Relaxed point defects in AgSb3 (R-3m)

Each is one defect in a periodic cell, named by the atoms that it adds and removes. Nearby atoms may have rearranged, and its site needn't be the most stable one. Unless it was free, the lattice is the bulk crystal's, which may come from another functional.

One Ag vacancy (Ag11Sb36), relaxed in r2SCAN+rVV10:
47
Lattice="-8.3912 2.4223 -6.7914 -2.0978 -8.4782 -6.7914 10.489 -23.0122 13.5828" pbc="T T T"
Sb -8.404 -7.271 -10.188
Sb -6.303 -13.304 -8.313
Sb -6.261 -6.056 -8.319
Sb -8.375 -2.394 -8.319
Ag -4.193 -12.087 -6.789
Ag -6.27 -8.488 -6.789
Ag -4.189 -4.857 -6.791
Ag -6.3 -1.199 -6.791
Sb -4.193 -14.494 -5.265
Sb -6.338 -3.659 -5.284
Sb -2.106 -10.917 -5.181
Sb -4.214 -7.266 -5.181
Sb -2.144 -20.58 -3.368
Sb -2.083 -13.278 -3.423
Sb -4.21 -9.698 -3.398
Sb -2.107 -6.065 -3.397
Sb -4.108 -2.372 -3.359
Sb -2.091 -1.207 -1.58
Sb -0.036 -19.361 -1.526
Sb -2.122 -15.759 -1.503
Sb 0.012 -12.129 -1.522
Sb -2.1 -8.48 -1.517
Ag 0.005 -21.798 0.009
Ag 2.091 -18.157 0
Ag 0 -14.534 0
Ag -2.091 -10.912 0
Ag -0.005 -7.27 -0.009
Sb 2.1 -20.589 1.517
Sb -0.012 -16.939 1.522
Sb 2.122 -13.309 1.503
Sb 0.036 -9.707 1.526
Sb 2.091 -27.861 1.58
Sb 4.108 -26.697 3.359
Sb 2.107 -23.003 3.397
Sb 4.21 -19.37 3.398
Sb 2.083 -15.79 3.423
Sb 2.144 -8.488 3.368
Sb 4.214 -21.802 5.181
Sb 2.106 -18.151 5.181
Sb 6.338 -25.409 5.284
Sb 4.193 -14.574 5.265
Ag 6.27 -20.58 6.789
Ag 4.193 -16.981 6.789
Sb 8.375 -26.674 8.319
Sb 6.261 -23.012 8.319
Sb 6.303 -15.764 8.313
Sb 8.404 -21.797 10.188

One Sb vacancy (Ag12Sb35), relaxed in r2SCAN+rVV10:
47
Lattice="-8.3912 2.4223 -6.7914 -2.0978 -8.4782 -6.7914 10.489 -23.0122 13.5828" pbc="T T T"
Sb -8.391 -7.284 -10.179
Sb -6.362 -6.114 -8.373
Sb -6.262 -13.323 -8.327
Sb -8.324 -2.409 -8.293
Ag -4.24 -12.151 -6.777
Ag -6.29 -8.508 -6.77
Ag -4.202 -4.865 -6.775
Sb -2.18 -10.965 -5.3
Sb -4.253 -7.226 -5.169
Sb -6.272 -3.73 -5.168
Sb -4.248 -14.656 -5.111
Sb -2.084 -13.321 -3.393
Sb -4.174 -9.703 -3.392
Sb -2.131 -6.085 -3.384
Sb -4.221 -2.464 -3.386
Sb -2.09 -20.616 -3.341
Sb -0.004 -12.113 -1.556
Sb -2.086 -8.511 -1.557
Sb -2.156 -15.786 -1.453
Sb -2.036 -1.183 -1.504
Sb -0.047 -19.432 -1.449
Ag 0.016 -21.851 0.022
Ag 2.083 -18.183 0.002
Ag -0.006 -14.565 0.001
Ag -0.009 -7.277 0.02
Ag -2.079 -10.909 0.051
Sb 2.101 -27.904 1.461
Sb 2.095 -20.585 1.547
Sb 0.044 -16.947 1.626
Sb -0.008 -9.709 1.601
Sb 0.121 -24.173 1.664
Sb 1.979 -13.332 1.682
Sb 4.193 -26.658 3.422
Sb 4.194 -19.384 3.448
Sb 2.101 -15.757 3.438
Sb 2.085 -8.505 3.416
Sb 2.097 -23.033 3.472
Sb 6.207 -25.429 5.34
Sb 2.071 -18.275 5.338
Sb 4.259 -14.516 5.278
Ag 4.168 -24.154 6.792
Ag 2.16 -20.673 6.794
Ag 6.262 -20.625 6.793
Ag 4.176 -16.944 6.813
Sb 6.266 -23.016 8.251
Sb 6.314 -15.773 8.343
Sb 8.397 -21.823 10.212
